Relaxed structures: P63mc MgTe(10-10) on Aea2 Si2CN4(100)

4 cells of MgTe(10-10) on 4 of Si2CN4(100), with [0001] along [011]; the film is strained by +2.7% and −3.1% in the plane and +0.1% along its normal. The learned potential PET-MAD placed the film on the substrate, for up to three pairs of terminations. DFT then relaxed up to 6 Å on each side of the interface, with the rest of the substrate held and the rest of the film rigid, and the same atoms of each slab alone.

The strained slab of P63mc MgTe(10-10) alone (40 Mg and 40 Te atoms), relaxed in r2SCAN+rVV10:
80
Lattice="-2.4176 6.9684 0 -16.923 -6.9684 0 0 0 30.72" pbc="T T F"
Te -15.967 -5.396 6.574
Te -11.737 -3.654 6.573
Te -7.506 -1.912 6.572
Te -3.275 -0.171 6.573
Mg -16.759 -3.021 7.459
Mg -12.528 -1.279 7.459
Mg -8.297 0.463 7.46
Mg -4.068 2.205 7.459
Mg -13.61 -5.133 7.996
Mg -9.38 -3.391 7.995
Mg -5.149 -1.649 7.995
Mg -0.918 0.093 7.995
Te -15.151 -0.884 8.159
Te -10.92 0.858 8.159
Te -6.69 2.6 8.159
Te -2.46 4.341 8.159
Te -13.96 -4.356 10.717
Te -9.729 -2.614 10.716
Te -5.499 -0.872 10.717
Te -1.268 0.87 10.717
Mg -14.83 -1.717 10.816
Mg -10.599 0.025 10.816
Mg -6.369 1.767 10.816
Mg -2.138 3.509 10.817
Mg -15.755 -6.029 12.066
Mg -11.524 -4.287 12.066
Mg -7.293 -2.545 12.066
Te -17.298 -1.703 12.071
Mg -3.062 -0.803 12.066
Te -13.068 0.039 12.071
Te -8.837 1.781 12.071
Te -4.606 3.524 12.071
Te -16.089 -5.187 14.7
Te -11.858 -3.445 14.7
Mg -16.964 -2.545 14.706
Te -7.628 -1.703 14.7
Mg -12.734 -0.803 14.706
Te -3.397 0.039 14.7
Mg -8.503 0.939 14.706
Mg -4.272 2.682 14.706
Mg -13.639 -5.158 16.016
Mg -9.409 -3.416 16.016
Mg -5.178 -1.674 16.016
Te -15.183 -0.832 16.021
Mg -0.947 0.068 16.016
Te -10.952 0.91 16.021
Te -6.721 2.652 16.021
Te -2.491 4.395 16.021
Te -13.974 -4.316 18.65
Te -9.743 -2.574 18.65
Mg -14.849 -1.674 18.656
Te -5.512 -0.832 18.65
Mg -10.618 0.068 18.656
Te -1.282 0.91 18.65
Mg -6.387 1.81 18.656
Mg -2.157 3.553 18.656
Mg -15.737 -6.069 19.904
Mg -11.507 -4.327 19.904
Mg -7.276 -2.585 19.904
Mg -3.045 -0.843 19.904
Te -17.286 -1.741 20.006
Te -13.055 0.002 20.006
Te -8.824 1.744 20.006
Te -4.593 3.486 20.006
Te -16.058 -5.239 22.562
Te -11.828 -3.496 22.562
Te -7.597 -1.754 22.562
Te -3.366 -0.012 22.562
Mg -16.936 -2.519 22.724
Mg -12.705 -0.777 22.724
Mg -8.474 0.965 22.724
Mg -4.244 2.708 22.724
Mg -15.852 1.333 23.262
Mg -11.621 3.076 23.262
Mg -7.391 4.818 23.262
Mg -3.16 6.56 23.262
Te -15.062 -1.043 24.148
Te -10.831 0.699 24.148
Te -6.6 2.441 24.148
Te -2.369 4.183 24.148
